Relaxed surfaces of YRe2SiC (Cmcm)

Miller indices refer to the conventional cell with roughly a = 3.9 Å, b = 10.8 Å, c = 7.3 Å. A slab's termination, or an adsorbate's site, needn't be the most stable one. Unless it was free, the lattice is the bulk crystal's, which may come from another functional.

A (112) slab (8 C, 16 Re, 8 Si and 8 Y atoms), relaxed in r2SCAN:
40
Lattice="5.7704 0 0 2.6882 10.3657 0 0 0 24.608" pbc="T T F"
Si 4.075 8.151 7.634
Re 5.331 10.254 7.881
Y 4.639 2.53 8.42
C 5.775 5.032 8.428
Re 4.016 5.848 8.435
C 7.117 10.164 8.485
Y 6.862 7.545 8.562
Si 1.73 1.945 8.717
Re 1.857 4.393 8.735
Re 3.168 10.129 9.182
Re 4.031 7.771 10.156
Si 2.676 5.76 10.532
Re 2.636 3.182 10.843
Y 6.015 10.35 10.88
C 4.448 2.424 10.971
C 5.743 7.674 11.019
Re 0.494 1.675 11.123
Y 5.538 4.919 11.166
Si 3.078 9.566 11.575
Re 7.48 7.566 11.795
Re 2.717 5.021 12.813
Si 1.348 3.02 13.033
Y 4.659 7.667 13.442
Re 1.244 0.546 13.485
C 4.454 4.912 13.589
C 5.749 10.162 13.637
Y 4.181 2.236 13.728
Re 7.561 9.405 13.765
Si 7.521 6.826 14.076
Re 6.166 4.816 14.452
Re 1.259 2.457 15.426
Si 5.779 0.276 15.891
Re 2.57 8.194 15.873
Y 3.334 5.042 16.046
C 3.08 2.422 16.123
Re 6.181 6.738 16.173
C 4.421 7.555 16.18
Y 5.557 10.057 16.188
Re 4.866 2.332 16.727
Si 6.121 4.435 16.974

A (110) slab (6 C, 12 Re, 6 Si and 6 Y atoms), relaxed in r2SCAN:
30
Lattice="5.7704 0 0 0 7.2545 0 0 0 26.0926" pbc="T T F"
Y 5.411 1.814 7.96
Si 1.917 5.441 8.335
Re 2.684 0.503 8.771
Re 2.684 3.124 8.771
C 4.43 0.016 9.391
C 4.43 3.611 9.391
Re 0.472 4.107 9.943
Re 0.472 6.775 9.943
Si 1.367 1.814 10.357
Y 3.371 5.441 11.024
Y 4.164 1.814 11.381
Si 0.375 5.441 12.065
Re 1.314 0.438 12.392
Re 1.314 3.189 12.392
C 3.082 0 13.046
C 3.082 3.627 13.046
Re 4.851 4.065 13.7
Re 4.851 6.816 13.7
Si 0.019 1.814 14.027
Y 2 5.441 14.711
Y 2.794 1.814 15.068
Si 4.798 5.441 15.736
Re 5.692 0.48 16.15
Re 5.692 3.147 16.15
C 1.735 3.643 16.702
C 1.735 7.238 16.702
Re 3.48 4.13 17.321
Re 3.48 6.751 17.321
Si 4.248 1.814 17.758
Y 0.753 5.441 18.133

A (001) slab (8 C, 16 Re, 8 Si and 8 Y atoms), relaxed in r2SCAN:
40
Lattice="5.7704 0 0 -2.6882 7.4041 0 0 0 29.8089" pbc="T T F"
Si 1.67 2.61 7.771
Y 4.628 1.791 7.935
Re 1.725 0.596 9.095
Re 0.539 4.332 9.149
C 2.99 7.376 9.321
C -1.244 3.696 9.527
Re 1.182 6.71 9.771
Re 2.742 3.109 9.982
Si 2.698 0.974 11.228
Y -1.622 5.712 11.175
Y -0.223 2.009 11.31
Si 1.352 4.709 11.359
Re 1.371 6.814 12.571
Re 2.622 3.033 12.693
C 0.035 0.035 13.041
C 4.414 3.684 13.128
Re 1.806 0.704 13.5
Re 0.406 4.307 13.57
Si 0.396 6.437 14.79
Y 4.677 1.703 14.939
Y 3.333 5.405 14.87
Si 1.74 2.735 15.018
Re 1.75 0.605 16.239
Re 0.462 4.406 16.309
C 3.07 7.386 16.681
C -1.309 3.737 16.768
Re 1.278 6.735 17.116
Re 2.715 3.112 17.238
Si 2.696 1.007 18.45
Y -1.567 5.711 18.499
Y -0.278 2.009 18.634
Si 1.354 4.676 18.581
Re 1.398 6.811 19.827
Re 2.526 3.007 20.038
C -2.588 7.398 20.282
C 4.334 3.674 20.488
Re 1.883 0.63 20.66
Re 0.381 4.298 20.714
Y 3.284 5.493 21.874
Si 0.326 6.312 22.038

A (111) slab (8 C, 16 Re, 8 Si and 8 Y atoms), relaxed in r2SCAN with the first 14 atoms held:
40
Lattice="5.7704 0 0 1.3441 8.1445 0 0 0 28.3011" pbc="T T F"
Re 6.198 4.091 12.003
Y 3.322 2.393 12.317
Re 2.654 7.907 12.506
Si 0.379 1.927 13.231
Si 1.359 5.948 13.331
C 4.426 8.01 13.281
Re 6.198 8.113 14.056
Y 4.186 5.482 14.245
Re 1.31 3.784 14.559
C 3.082 3.096 14.93
Re 4.854 2.408 15.301
Y 1.978 0.711 15.614
Re 1.31 6.224 15.803
Si 4.805 0.244 16.529
Y 5.339 0.42 7.892
Re 3.877 7.114 8.161
C 5.641 6.331 8.315
Re 1.707 5.832 8.865
Re 2.686 1.277 9.234
Y 4.546 4.069 9.166
Si 1.659 3.49 9.575
C 4.416 1.545 9.973
Si 2.604 7.66 10.134
Re 0.404 1.71 10.742
Y 5.451 7.15 10.987
Re 2.565 5.385 11.252
C 4.38 4.738 11.634
C 3.116 6.309 16.545
Si 5.801 4.232 16.604
Re 4.882 6.371 17.325
Y 2.832 3.765 17.559
Re 5.755 2.112 17.912
C 1.755 1.381 18.207
Re 3.503 0.69 18.593
Y 2.037 7.204 18.792
Re 5.758 4.485 19.065
C 1.802 4.821 19.678
Si 4.759 6.773 19.838
Si 4.334 2.528 19.938
Re 3.539 4.748 20.38
